Relaxed point defects in Ag2HgSiSe4 (I-42m)

Each is one defect in a periodic cell, named by the atoms that it adds and removes. Nearby atoms may have rearranged, and its site needn't be the most stable one. Unless it was free, the lattice is the bulk crystal's, which may come from another functional.

One Se vacancy (Ag12Hg6Se23Si6, charge +2), relaxed in r2SCAN+rVV10:
47
Lattice="2.9114 -8.7343 -5.9948 2.9114 8.7343 -5.9948 8.7343 -2.9114 5.9948" pbc="T T T"
Ag 5.901 -2.637 -8.831
Se 6.981 -4.644 -7.582
Se 4.381 -1.247 -7.302
Se 10.081 -1.228 -7.338
Se 4.675 4.192 -7.272
Hg 8.798 -3.404 -6.223
Si 11.56 -0.034 -6.058
Si 5.786 -5.831 -6.002
Si 5.859 5.703 -6.026
Si 5.384 -0.41 -5.511
Se 7.351 -1.17 -4.873
Se 12.924 -1.314 -4.745
Se 4.553 7.043 -4.699
Se 7.264 -6.896 -4.632
Se 10.539 -4.443 -4.583
Se 4.726 -4.325 -4.63
Se 10.404 1.247 -4.523
Se 7.164 4.539 -4.525
Se 4.503 1.304 -4.435
Ag 2.643 -5.318 -3.561
Ag 6.311 -8.96 -3.536
Ag 6.02 -2.507 -3.075
Ag 8.896 -5.601 -2.94
Ag 11.688 -2.667 -2.933
Ag 2.716 0.06 -2.937
Ag 8.636 0.086 -2.93
Ag 11.909 2.687 -2.85
Ag 6.009 2.87 -2.905
Ag 8.623 5.967 -2.815
Se 9.966 4.039 -1.562
Se 9.91 -7.553 -1.537
Se 7.424 -4.071 -1.457
Se 4.118 -1.682 -1.466
Se 9.944 -1.6 -1.359
Se 1.492 1.654 -1.322
Se 7.391 1.532 -1.213
Hg 11.563 5.619 -0.2
Hg 11.43 -6.065 0.01
Si 8.72 -2.921 0.046
Si 8.763 2.864 0.016
Hg 5.688 -0.194 0.101
Hg 11.424 -0.011 0.093
Hg 6.217 -5.523 0.377
Se 9.983 -4.261 1.41
Se 7.444 -1.681 1.483
Se 10.128 1.795 1.506
Ag 8.84 0.027 2.865

One Se vacancy (Ag12Hg6Se23Si6, charge -2), relaxed in r2SCAN+rVV10:
47
Lattice="2.9114 -8.7343 -5.9948 2.9114 8.7343 -5.9948 8.7343 -2.9114 5.9948" pbc="T T T"
Ag 5.814 -2.67 -8.807
Hg 7.528 1.723 -7.597
Se 7.124 -4.569 -7.508
Se 10.205 -1.329 -7.287
Se 4.513 4.451 -7.284
Se 4.474 -1.22 -7.173
Si 5.865 -5.783 -6.006
Hg 8.477 -2.957 -5.856
Hg 14.452 -3.006 -5.91
Si 11.547 -0.003 -5.94
Si 5.983 0.065 -5.899
Hg 2.893 2.641 -5.877
Si 5.832 5.765 -5.904
Se 4.708 -4.262 -4.785
Se 10.271 1.413 -4.787
Se 7.287 4.479 -4.814
Se 7.359 -6.9 -4.676
Se 10.481 -4.404 -4.589
Se 12.993 -1.164 -4.552
Se 4.608 7.164 -4.512
Se 4.667 1.345 -4.404
Se 7.047 -1.337 -4.316
Ag 6.238 -8.676 -3.233
Ag 3.004 -5.352 -3.208
Ag 8.866 0.114 -3.068
Ag 11.688 2.763 -3.027
Ag 6.138 3.089 -2.994
Ag 8.576 5.859 -2.976
Ag 8.832 -5.422 -2.858
Ag 11.799 -2.77 -2.885
Ag 2.93 0.146 -2.936
Ag 5.987 -3.133 -2.684
Se 9.862 -7.63 -1.558
Se 4.105 -1.684 -1.423
Se 10.004 4.173 -1.442
Se 9.912 -1.668 -1.35
Se 1.581 1.635 -1.273
Se 7.495 1.592 -1.317
Se 7.376 -4.436 -0.992
Hg 11.374 -5.884 -0.259
Hg 5.786 -0.181 -0.011
Si 8.759 2.914 0.043
Si 8.691 -2.994 0.106
Se 10.179 1.748 1.407
Se 10.08 -4.172 1.496
Se 7.492 -1.612 1.52
Ag 8.941 0.084 2.939

One Se vacancy (Ag12Hg6Se23Si6, charge +1, atomic moments summing to 0.6 μB), relaxed in r2SCAN+rVV10:
47
Lattice="2.9114 -8.7343 -5.9948 2.9114 8.7343 -5.9948 8.7343 -2.9114 5.9948" pbc="T T T"
Ag 5.859 -2.689 -8.754
Se 7.009 -4.684 -7.54
Se 10.178 -1.346 -7.329
Se 4.355 -1.217 -7.309
Se 4.662 4.202 -7.223
Si 11.573 -0.053 -6.078
Si 5.765 -5.858 -6.004
Hg 8.558 -3.267 -5.962
Si 5.868 5.712 -6.015
Si 5.126 -0.784 -5.158
Se 7.423 -0.966 -5.035
Se 4.703 -4.314 -4.702
Se 12.974 -1.261 -4.733
Se 7.22 -6.925 -4.6
Se 10.494 -4.468 -4.61
Se 10.416 1.247 -4.555
Se 4.57 7.004 -4.62
Se 7.205 4.543 -4.539
Se 4.631 1.337 -4.442
Ag 2.589 -5.146 -3.574
Ag 6.32 -8.981 -3.429
Ag 6.003 -2.384 -3.218
Ag 2.732 0.143 -3.084
Ag 11.683 -2.694 -3.018
Ag 8.84 -5.559 -2.918
Ag 8.644 0.014 -2.944
Ag 11.948 2.673 -2.875
Ag 6.068 2.919 -2.868
Ag 8.757 5.924 -2.855
Se 9.872 -7.565 -1.588
Se 7.357 -3.981 -1.506
Se 4.078 -1.654 -1.477
Se 10.019 4.014 -1.535
Se 9.984 -1.61 -1.359
Se 1.503 1.581 -1.314
Se 7.418 1.5 -1.228
Hg 11.47 -5.97 -0.271
Hg 11.584 5.582 -0.104
Si 8.705 -2.9 0.02
Si 8.761 2.849 0.007
Hg 5.637 -0.173 0.095
Hg 6.24 -5.533 0.317
Hg 11.475 -0.163 0.252
Se 9.951 -4.272 1.348
Se 7.464 -1.617 1.45
Se 10.144 1.786 1.49
Ag 8.898 0.034 2.914

One Se vacancy (Ag12Hg6Se23Si6, charge -1, atomic moments summing to 0.6 μB), loosely relaxed in r2SCAN+rVV10:
47
Lattice="2.9114 -8.7343 -5.9948 2.9114 8.7343 -5.9948 8.7343 -2.9114 5.9948" pbc="T T T"
Ag 5.84 -2.667 -8.825
Hg 7.127 1.263 -7.599
Se 7.115 -4.563 -7.504
Se 10.248 -1.28 -7.332
Se 4.543 4.467 -7.315
Se 4.412 -1.284 -7.185
Si 5.874 -5.777 -5.985
Hg 8.594 -2.987 -5.96
Hg 14.468 -3.021 -5.927
Si 11.578 0.027 -5.943
Si 5.871 5.77 -5.919
Si 5.778 -0.065 -5.798
Se 10.281 1.445 -4.822
Se 7.309 4.463 -4.838
Se 4.739 -4.304 -4.66
Se 7.355 -6.883 -4.64
Se 10.482 -4.416 -4.585
Se 12.999 -1.181 -4.57
Se 4.62 7.149 -4.532
Se 7.143 -1.282 -4.415
Se 4.632 1.367 -4.429
Ag 6.203 -8.655 -3.246
Ag 3.011 -5.443 -3.166
Ag 8.913 0.215 -3.035
Ag 11.685 2.767 -3.048
Ag 6.152 3.115 -3.002
Ag 8.58 5.844 -2.993
Ag 11.781 -2.77 -2.917
Ag 2.905 0.181 -2.895
Ag 8.856 -5.455 -2.83
Ag 6.067 -2.969 -2.702
Se 9.948 -7.572 -1.506
Se 10.01 4.175 -1.458
Se 9.927 -1.65 -1.381
Se 4.126 -1.644 -1.426
Se 7.474 1.605 -1.313
Se 1.569 1.676 -1.253
Se 7.377 -4.387 -1.031
Hg 11.385 -5.969 0.004
Hg 5.805 -0.164 0.017
Hg 11.598 -0.168 0.036
Si 8.768 2.925 0.029
Si 8.704 -2.973 0.076
Se 10.179 1.766 1.409
Se 10.086 -4.137 1.507
Se 7.511 -1.614 1.514
Ag 8.927 0.092 2.92

One Ag vacancy (Ag11Hg6Se24Si6, charge -1), relaxed in r2SCAN+rVV10:
47
Lattice="2.9114 -8.7343 -5.9948 2.9114 8.7343 -5.9948 8.7343 -2.9114 5.9948" pbc="T T T"
Ag 5.82 -2.767 -8.991
Se 6.81 1.343 -7.533
Se 4.761 4.368 -7.494
Se 7.02 -4.579 -7.413
Se 10.304 -1.289 -7.36
Se 4.44 -1.347 -7.306
Hg 8.559 2.747 -6.117
Hg 8.666 -3.026 -6.012
Si 5.802 -0.034 -6.008
Si 11.623 -0.015 -5.974
Si 5.783 5.772 -6.009
Si 5.785 -5.862 -5.946
Hg 2.915 -3.16 -5.896
Hg 14.387 -2.888 -5.888
Se 7.176 -7.088 -4.592
Se 10.46 -4.488 -4.587
Se 7.148 -1.255 -4.607
Se 4.565 1.281 -4.585
Se 10.356 1.356 -4.633
Se 7.176 4.6 -4.61
Se 4.587 7.156 -4.618
Se 13.059 -1.015 -4.516
Se 4.435 -4.808 -4.438
Ag 5.795 -2.984 -3.176
Ag 11.872 -2.806 -3.083
Ag 8.732 -5.641 -2.996
Ag 2.906 0.041 -3.004
Ag 8.771 0.101 -2.961
Ag 5.899 2.977 -3.048
Ag 5.801 -8.556 -2.9
Se 4.163 -1.696 -1.459
Se 10 -1.709 -1.459
Se 9.931 -7.456 -1.449
Se 7.35 -4.176 -1.363
Se 1.596 1.585 -1.362
Se 10.035 4.153 -1.417
Se 7.395 1.628 -1.348
Hg 11.707 -0.046 -0.19
Si 8.727 -2.961 0
Hg 5.747 -0.145 -0.005
Si 8.749 2.881 0.008
Se 10.108 1.629 1.346
Se 10.033 -4.226 1.384
Se 7.538 -1.594 1.409
Ag 5.887 -2.811 3.044
Ag 8.83 0.092 3.031
Ag 8.893 -5.897 3.077

One Hg vacancy (Ag12Hg5Se24Si6, charge -2), relaxed in r2SCAN+rVV10:
47
Lattice="2.9114 -8.7343 -5.9948 2.9114 8.7343 -5.9948 8.7343 -2.9114 5.9948" pbc="T T T"
Ag 5.91 -2.728 -9.074
Se 7.026 -4.566 -7.473
Se 7.041 1.23 -7.476
Se 4.477 -1.32 -7.373
Se 10.287 -1.239 -7.391
Se 4.547 4.46 -7.383
Hg 8.736 -3.064 -6.09
Si 5.779 -5.874 -6.027
Si 5.796 -0.036 -6.013
Si 11.642 -0.04 -5.955
Si 5.779 5.801 -5.958
Hg 8.604 2.751 -5.947
Se 13.062 -1.349 -4.854
Se 4.456 7.196 -4.838
Se 7.191 -1.234 -4.655
Se 7.149 -7.043 -4.591
Se 4.62 -4.495 -4.579
Se 10.441 -4.511 -4.583
Se 4.568 1.294 -4.602
Se 10.427 1.339 -4.562
Se 7.201 4.616 -4.586
Ag 5.8 -8.808 -3.165
Ag 2.835 -5.813 -3.13
Ag 11.846 -2.743 -3.087
Ag 8.757 -5.673 -2.996
Ag 5.963 -2.828 -3.016
Ag 8.756 0.114 -2.954
Ag 5.916 2.974 -3.038
Ag 2.859 0.243 -2.886
Ag 8.858 5.836 -2.814
Se 9.933 -7.49 -1.473
Se 4.121 -1.707 -1.485
Se 9.979 -1.707 -1.449
Se 7.391 -4.225 -1.317
Se 7.356 1.584 -1.325
Se 10.106 4.223 -1.222
Se 1.476 1.493 -1.119
Hg 11.56 -5.986 -0.015
Si 8.717 -2.946 0.036
Hg 5.684 -0.146 -0.009
Hg 11.546 -0.047 -0.032
Si 8.753 2.9 -0.043
Se 10.092 -4.151 1.413
Se 7.485 -1.614 1.431
Se 10.01 1.633 1.43
Ag 8.778 -5.696 3.082
Ag 8.925 -0.058 3.095

One Hg vacancy (Ag12Hg5Se24Si6, charge -1, atomic moments summing to 0.7 μB), relaxed in r2SCAN+rVV10:
47
Lattice="2.9114 -8.7343 -5.9948 2.9114 8.7343 -5.9948 8.7343 -2.9114 5.9948" pbc="T T T"
Ag 5.895 -2.729 -9.066
Se 7.024 -4.578 -7.488
Se 7.049 1.237 -7.484
Se 4.471 -1.312 -7.38
Se 10.304 -1.259 -7.405
Se 4.526 4.47 -7.388
Hg 8.716 -3.063 -6.086
Si 5.783 -5.868 -6.017
Si 5.796 -0.038 -6.018
Si 11.667 -0.037 -5.984
Si 5.775 5.816 -5.967
Hg 8.608 2.745 -5.946
Se 13.071 -1.349 -4.854
Se 4.445 7.197 -4.833
Se 7.191 -1.233 -4.658
Se 7.146 -7.044 -4.583
Se 4.612 -4.499 -4.575
Se 10.44 -4.503 -4.594
Se 4.571 1.292 -4.601
Se 10.447 1.335 -4.584
Se 7.197 4.615 -4.608
Ag 5.798 -8.819 -3.15
Ag 2.826 -5.812 -3.109
Ag 11.836 -2.737 -3.087
Ag 8.753 -5.662 -2.991
Ag 5.95 -2.821 -3.01
Ag 8.767 0.119 -2.969
Ag 5.928 2.967 -3.042
Ag 2.825 0.262 -2.888
Ag 8.864 5.813 -2.825
Se 9.978 -7.484 -1.505
Se 4.119 -1.667 -1.486
Se 9.971 -1.706 -1.459
Se 7.376 -4.226 -1.324
Se 7.366 1.581 -1.335
Se 10.116 4.242 -1.198
Se 1.465 1.464 -1.076
Hg 11.567 -5.972 -0.008
Si 8.713 -2.948 0.026
Hg 5.698 -0.136 0.014
Hg 11.537 -0.072 -0.021
Si 8.742 2.892 -0.035
Se 10.076 -4.155 1.419
Se 7.499 -1.615 1.439
Se 10.01 1.634 1.427
Ag 8.756 -5.697 3.1
Ag 8.975 -0.093 3.115

One Si vacancy (Ag12Hg6Se24Si5, charge -4), loosely relaxed in r2SCAN+rVV10:
47
Lattice="2.9114 -8.7343 -5.9948 2.9114 8.7343 -5.9948 8.7343 -2.9114 5.9948" pbc="T T T"
Ag 5.68 -2.709 -8.921
Se 7.044 -4.546 -7.411
Se 6.911 1.051 -7.418
Se 10.257 -1.321 -7.311
Se 4.502 4.482 -7.327
Se 4.624 -1.175 -7.196
Hg 8.563 2.637 -6.359
Si 5.807 -5.816 -5.982
Si 11.577 -0.064 -5.958
Si 5.809 5.783 -5.994
Hg 14.429 -3.033 -5.79
Hg 8.423 -2.924 -5.652
Hg 2.975 2.621 -5.673
Se 7.22 -7.081 -4.677
Se 4.565 -4.469 -4.663
Se 7.197 4.574 -4.666
Se 10.42 -4.501 -4.646
Se 7.009 -1.143 -4.603
Se 4.745 1.199 -4.603
Se 10.375 1.304 -4.604
Se 12.955 -1.186 -4.508
Se 4.625 7.111 -4.53
Ag 5.75 2.999 -3.111
Ag 5.866 -8.477 -2.96
Ag 8.748 -5.665 -2.991
Ag 6.014 -2.848 -3.017
Ag 8.726 -0.125 -3.036
Ag 2.973 0.347 -3.03
Ag 3.207 -5.747 -2.869
Ag 11.835 -3.02 -2.934
Se 9.895 -7.562 -1.475
Se 4.082 -1.67 -1.509
Se 7.441 1.651 -1.483
Se 10.014 -1.67 -1.363
Se 10.011 4.16 -1.437
Se 7.404 -4.225 -1.28
Se 1.536 1.574 -1.269
Hg 11.675 -5.841 -0.564
Hg 5.781 -0.111 -0.201
Si 8.707 2.873 -0.04
Si 8.758 -2.932 0.059
Se 10.071 1.67 1.338
Se 10.109 -4.141 1.392
Se 7.463 -1.566 1.389
Ag 8.882 -5.818 2.938
Ag 5.798 -2.794 3.034
Ag 8.866 0.045 2.99

One Si vacancy (Ag12Hg6Se24Si5, charge -3, atomic moments summing to 0.7 μB), relaxed in r2SCAN+rVV10:
47
Lattice="2.9114 -8.7343 -5.9948 2.9114 8.7343 -5.9948 8.7343 -2.9114 5.9948" pbc="T T T"
Ag 5.605 -2.621 -8.949
Se 7.024 -4.507 -7.456
Se 4.673 4.365 -7.354
Se 10.155 -1.239 -7.329
Se 4.556 -1.222 -7.102
Se 6.877 1.01 -7.069
Si 5.808 -5.82 -6.025
Si 11.547 -0.063 -5.951
Si 5.812 5.782 -5.967
Hg 14.444 -2.993 -5.807
Hg 3.063 2.562 -5.801
Hg 8.384 -2.882 -5.738
Se 4.474 -4.497 -4.754
Se 7.183 -7.083 -4.683
Se 10.419 -4.464 -4.674
Se 10.413 1.358 -4.599
Se 7.241 4.634 -4.624
Se 12.968 -1.153 -4.512
Se 4.615 7.128 -4.518
Se 7.051 -1.169 -4.442
Se 4.73 1.217 -4.434
Ag 5.817 -2.929 -3.079
Ag 2.825 0.178 -3.127
Ag 5.828 3.083 -3.077
Ag 8.746 -5.649 -3.043
Ag 11.942 -3.054 -2.986
Ag 8.838 -0.047 -3.002
Ag 5.662 -8.254 -2.92
Ag 3.663 -6.018 -2.887
Se 9.824 -7.637 -1.57
Se 4.066 -1.651 -1.481
Se 7.452 1.657 -1.455
Se 7.391 -4.184 -1.36
Se 10.042 -1.715 -1.387
Se 10.03 4.187 -1.442
Se 1.552 1.575 -1.331
Hg 11.506 -5.852 -0.721
Hg 5.69 -5.989 -0.32
Hg 5.798 -0.122 -0.179
Si 8.729 -2.934 0.05
Si 8.733 2.892 -0.032
Se 10.134 1.664 1.284
Se 10.014 -4.245 1.354
Se 7.461 -1.575 1.401
Ag 8.913 0.066 2.93
Ag 8.93 -5.893 3.104
Ag 5.786 -2.728 3.135

One interstitial Se atom (Ag12Hg6Se25Si6, charge -2), loosely relaxed in r2SCAN+rVV10:
49
Lattice="2.9114 -8.7343 -5.9948 2.9114 8.7343 -5.9948 8.7343 -2.9114 5.9948" pbc="T T T"
Hg 5.803 0.067 -11.921
Ag 6.32 -2.63 -8.854
Se 4.517 -1.35 -7.475
Se 6.944 1.316 -7.498
Se 7.191 -4.672 -7.445
Se 10.484 -1.301 -7.449
Se 4.324 4.507 -7.417
Hg 8.822 -2.988 -6.141
Si 5.756 -0.042 -6.076
Si 5.673 5.736 -6.044
Si 5.824 -5.762 -5.942
Hg 8.534 2.752 -5.796
Se 7.304 -1.108 -4.777
Se 4.472 1.292 -4.755
Se 4.793 7.324 -4.66
Se 7.085 -7.055 -4.638
Se 10.47 -4.415 -4.645
Se 4.734 -4.313 -4.57
Se 10.299 1.167 -4.553
Se 6.715 4.354 -4.59
Se 13.011 -1.071 -4.535
Ag 8.76 -5.658 -3.133
Ag 8.491 5.464 -3.091
Ag 3.007 -5.458 -3.032
Ag 11.73 -2.752 -3.016
Ag 6.363 -2.738 -3.003
Ag 2.988 0.163 -2.912
Ag 5.985 -8.521 -2.793
Ag 5.533 1.946 -2.463
Se 8.064 2.299 -2.32
Ag 7.816 -0.279 -2.24
Se 4.069 -1.905 -1.607
Se 9.984 -7.485 -1.518
Se 9.807 -1.809 -1.397
Se 1.599 1.729 -1.35
Se 7.382 -4.392 -1.269
Se 10.089 4.357 -1.27
Hg 5.617 -0.297 -0.31
Hg 11.608 -6.01 -0.066
Si 8.66 2.787 -0.094
Si 8.741 -8.675 0
Hg 11.269 -0.067 -0.05
Si 8.705 -3.17 0.164
Se 7.719 0.761 0.689
Se 10.233 -4.321 1.411
Se 10.461 2.006 1.376
Se 7.602 -2.127 1.757
Ag 8.609 -5.71 2.92
Ag 9.152 0.39 2.942

One interstitial Ag atom (Ag13Hg6Se24Si6, charge +1), loosely relaxed in r2SCAN+rVV10:
49
Lattice="2.9114 -8.7343 -5.9948 2.9114 8.7343 -5.9948 8.7343 -2.9114 5.9948" pbc="T T T"
Hg 5.824 0.012 -11.972
Ag 5.835 -2.769 -9.082
Se 7.039 -4.425 -7.386
Se 4.525 -1.32 -7.362
Se 7.01 1.253 -7.443
Se 10.263 -1.197 -7.332
Se 4.401 4.487 -7.33
Si 5.793 -5.727 -5.985
Si 5.83 -0.063 -5.977
Si 11.659 -0.009 -5.964
Hg 8.692 2.681 -5.987
Si 5.767 5.704 -5.979
Hg 8.744 -2.98 -5.947
Se 10.555 -4.379 -4.57
Se 7.27 -1.152 -4.584
Se 13.036 -1.188 -4.579
Se 7.158 4.508 -4.634
Se 4.659 7.167 -4.616
Se 7.193 -6.859 -4.527
Se 4.609 -4.441 -4.54
Se 4.535 1.17 -4.539
Se 10.408 1.251 -4.518
Ag 5.541 3.126 -3.201
Ag 6.245 -2.964 -3.101
Ag 5.903 -8.571 -3.041
Ag 2.952 -5.638 -2.941
Ag 9.025 -5.647 -2.929
Ag 11.815 -2.727 -2.911
Ag 2.978 0.017 -2.761
Ag 8.671 0.206 -2.764
Ag 8.494 5.79 -2.791
Se 4.185 -1.976 -1.566
Se 10.04 -7.572 -1.468
Se 7.352 2.017 -1.457
Se 10.132 4.265 -1.457
Se 9.895 -1.714 -1.404
Se 1.62 1.701 -1.369
Se 7.471 -4.357 -1.304
Hg 11.606 -5.971 -0.079
Hg 4.897 -0.043 -0.083
Hg 11.658 -0.258 -0.047
Si 8.824 3.047 -0.038
Si 8.782 -3.104 0.088
Ag 7.687 0.04 0.066
Se 10.093 1.663 1.291
Se 10.25 -4.222 1.404
Se 7.474 -1.958 1.561
Ag 8.794 -0.025 2.811
Ag 8.844 -5.773 2.895

One interstitial Hg atom (Ag12Hg7Se24Si6, charge +2), loosely relaxed in r2SCAN+rVV10:
49
Lattice="2.9114 -8.7343 -5.9948 2.9114 8.7343 -5.9948 8.7343 -2.9114 5.9948" pbc="T T T"
Ag 5.891 -2.829 -8.831
Ag 8.763 -0.269 -8.83
Se 7.084 1.184 -7.45
Se 7.131 -4.621 -7.367
Se 10.451 -1.393 -7.293
Se 4.478 -1.264 -7.347
Se 4.404 4.374 -7.313
Hg 8.672 -2.931 -5.978
Si 5.804 -0.028 -5.969
Si 11.654 0.017 -5.954
Hg 8.614 2.717 -5.962
Si 5.641 5.711 -5.98
Si 5.689 -5.703 -5.944
Hg 14.506 -2.908 -5.906
Se 7.203 4.663 -4.65
Se 10.512 -4.454 -4.624
Se 4.543 -4.33 -4.567
Se 7.049 -1.339 -4.566
Se 13.078 -1.101 -4.57
Se 4.751 1.446 -4.578
Se 4.514 7.095 -4.569
Se 10.414 1.326 -4.54
Se 6.8 -6.993 -4.361
Ag 8.716 -5.58 -3.138
Ag 11.845 -2.773 -3.063
Ag 8.848 -0.177 -3.149
Ag 2.902 0.475 -3.13
Ag 3.068 -5.649 -2.909
Ag 6.097 3.033 -2.934
Ag 5.854 -2.83 -2.758
Se 9.819 -7.351 -1.458
Se 3.784 -1.652 -1.542
Se 7.785 1.652 -1.466
Se 10.172 4.226 -1.45
Se 10.031 -1.75 -1.434
Se 7.429 -4.254 -1.261
Se 1.551 1.692 -1.321
Hg 11.558 -5.92 -0.1
Si 8.858 -3.027 0.048
Hg 5.775 -1.512 -0.036
Si 8.95 3.01 0.025
Hg 11.508 -0.198 0.073
Hg 5.854 1.486 0.121
Se 10.158 1.702 1.441
Se 10.214 -4.156 1.459
Se 7.784 -1.555 1.487
Ag 8.941 -5.813 2.96
Ag 6.008 -2.787 2.994
Ag 8.848 0.354 3.204

One interstitial Hg atom (Ag12Hg7Se24Si6, charge +1, atomic moments summing to 0.7 μB), relaxed in r2SCAN+rVV10:
49
Lattice="2.9114 -8.7343 -5.9948 2.9114 8.7343 -5.9948 8.7343 -2.9114 5.9948" pbc="T T T"
Hg 5.831 0.029 -11.93
Ag 5.887 -2.806 -8.863
Ag 8.828 -0.195 -8.931
Se 7.091 1.154 -7.444
Se 7.114 -4.574 -7.345
Se 10.424 -1.363 -7.306
Se 4.481 -1.258 -7.346
Se 4.342 4.325 -7.299
Hg 8.675 -2.915 -5.969
Si 5.801 -0.031 -5.956
Hg 8.642 2.71 -5.992
Si 5.628 5.678 -6.02
Si 5.704 -5.665 -5.901
Se 7.184 4.629 -4.692
Se 10.557 -4.402 -4.638
Se 13.108 -1.077 -4.589
Se 4.711 1.412 -4.562
Se 4.547 7.094 -4.593
Se 4.525 -4.305 -4.543
Se 7.075 -1.305 -4.543
Se 10.411 1.293 -4.548
Se 6.801 -6.816 -4.253
Ag 8.829 -5.542 -3.125
Ag 11.88 -2.73 -3.065
Ag 8.814 -0.112 -3.037
Ag 2.923 0.398 -3.048
Ag 5.999 3.079 -2.957
Ag 3.079 -5.649 -2.858
Ag 5.911 -2.825 -2.743
Se 3.703 -1.832 -1.684
Se 9.854 -7.387 -1.487
Se 7.767 1.791 -1.513
Se 10.192 4.274 -1.454
Se 10 -1.793 -1.431
Se 7.449 -4.277 -1.26
Se 1.594 1.734 -1.306
Hg 11.548 -5.93 -0.086
Si 8.755 -8.717 0.024
Hg 5.714 -1.41 -0.035
Si 8.962 3.04 -0.001
Si 8.848 -3.061 0.084
Hg 11.466 -0.242 0.07
Hg 5.874 1.334 0.198
Se 10.147 1.713 1.42
Se 10.231 -4.197 1.456
Se 7.806 -1.697 1.567
Ag 8.914 -5.828 2.961
Ag 5.905 -2.823 2.98
Ag 8.829 0.273 3.11

One interstitial Si atom (Ag12Hg6Se24Si7, charge +4), loosely relaxed in r2SCAN+rVV10:
49
Lattice="2.9114 -8.7343 -5.9948 2.9114 8.7343 -5.9948 8.7343 -2.9114 5.9948" pbc="T T T"
Ag 8.613 -0.205 -9.136
Ag 5.712 -3.126 -8.922
Ag 5.79 2.871 -8.889
Se 7.118 1.196 -7.443
Se 4.407 4.511 -7.436
Se 7.112 -4.579 -7.291
Se 4.584 -1.335 -7.336
Se 10.206 -1.266 -7.327
Hg 3.114 2.495 -6.283
Hg 8.675 2.853 -6.068
Si 5.865 -0.016 -5.959
Si 11.51 0.001 -5.977
Si 5.728 5.648 -5.975
Si 5.726 -5.733 -5.894
Hg 8.51 -2.85 -5.875
Se 13.004 -1.175 -4.696
Se 10.523 -4.261 -4.625
Se 10.382 1.393 -4.578
Se 7.232 4.59 -4.583
Se 4.361 6.926 -4.629
Se 4.399 -4.49 -4.538
Se 4.623 1.301 -4.549
Se 7.112 -1.167 -4.431
Se 6.966 -6.847 -4.264
Ag 9.45 -6.231 -3.335
Ag 6.156 -3.209 -3.113
Ag 5.817 3.079 -3.061
Ag 12.023 -2.772 -2.95
Ag 3.266 -0.226 -2.979
Ag 8.619 0.368 -2.923
Se 9.995 -1.554 -1.701
Se 10.007 4.439 -1.7
Se 7.751 -4.461 -1.521
Se 4.3 -1.978 -1.397
Se 10.157 -7.609 -1.317
Se 1.916 1.428 -1.307
Se 7.339 1.758 -1.118
Si 8.921 -2.96 -0.283
Si 8.819 3.315 -0.188
Hg 11.579 -5.715 0.073
Hg 4.504 -0.108 0.25
Se 7.523 -1.365 1.128
Si 7.805 0.941 1.062
Se 9.998 1.702 1.104
Se 10.061 -3.959 1.389
Ag 5.747 -2.359 2.796
Ag 8.851 -5.699 2.895
Ag 8.5 -0.834 3.5
Hg 8.74 -2.923 5.943

One interstitial Si atom (Ag12Hg6Se24Si7, charge +2), relaxed in r2SCAN+rVV10:
49
Lattice="2.9114 -8.7343 -5.9948 2.9114 8.7343 -5.9948 8.7343 -2.9114 5.9948" pbc="T T T"
Ag 5.922 -2.535 -9.078
Ag 5.731 2.89 -8.868
Se 7.029 -4.442 -7.544
Se 7.112 1.156 -7.48
Se 4.41 4.502 -7.352
Se 4.508 -1.329 -7.305
Se 10.38 -1.316 -7.306
Si 5.766 -5.698 -6.13
Hg 8.586 -2.902 -6.1
Si 5.852 -0.052 -5.98
Hg 2.942 2.636 -6.009
Hg 8.698 2.649 -5.976
Si 5.731 5.769 -6.019
Hg 3.048 -3.062 -5.843
Si 11.642 -0.079 -5.838
Se 7.231 -7.092 -4.924
Se 10.365 -4.658 -4.697
Se 7.158 4.572 -4.687
Se 7.18 -1.252 -4.554
Se 4.732 7.301 -4.625
Se 4.612 -4.67 -4.463
Se 12.954 -1.391 -4.517
Se 4.704 1.307 -4.537
Se 10.305 1.15 -4.437
Ag 5.793 -2.807 -3.062
Ag 6.209 -8.574 -3.013
Ag 11.634 -3.043 -3.012
Ag 2.806 0.365 -3.018
Ag 5.944 3.043 -2.975
Ag 8.583 0 -2.723
Ag 8.063 -6.24 -2.534
Se 10.144 4.387 -1.577
Se 3.96 -1.621 -1.548
Se 1.429 1.925 -1.527
Se 10.003 -1.751 -1.422
Se 7.287 -4.137 -1.261
Se 9.961 -7.438 -1.198
Se 7.447 1.781 -1.212
Si 9.024 3.094 -0.135
Si 8.87 -3.105 0.032
Hg 0.123 0.068 -0.046
Hg 5.843 -1.244 0.062
Si 6.757 1.701 1.191
Se 10.312 1.818 1.251
Se 10.199 -4.248 1.451
Se 7.825 -1.696 1.543
Ag 8.623 0.595 2.756
Ag 8.776 -5.853 2.886
Ag 5.764 -2.722 2.879
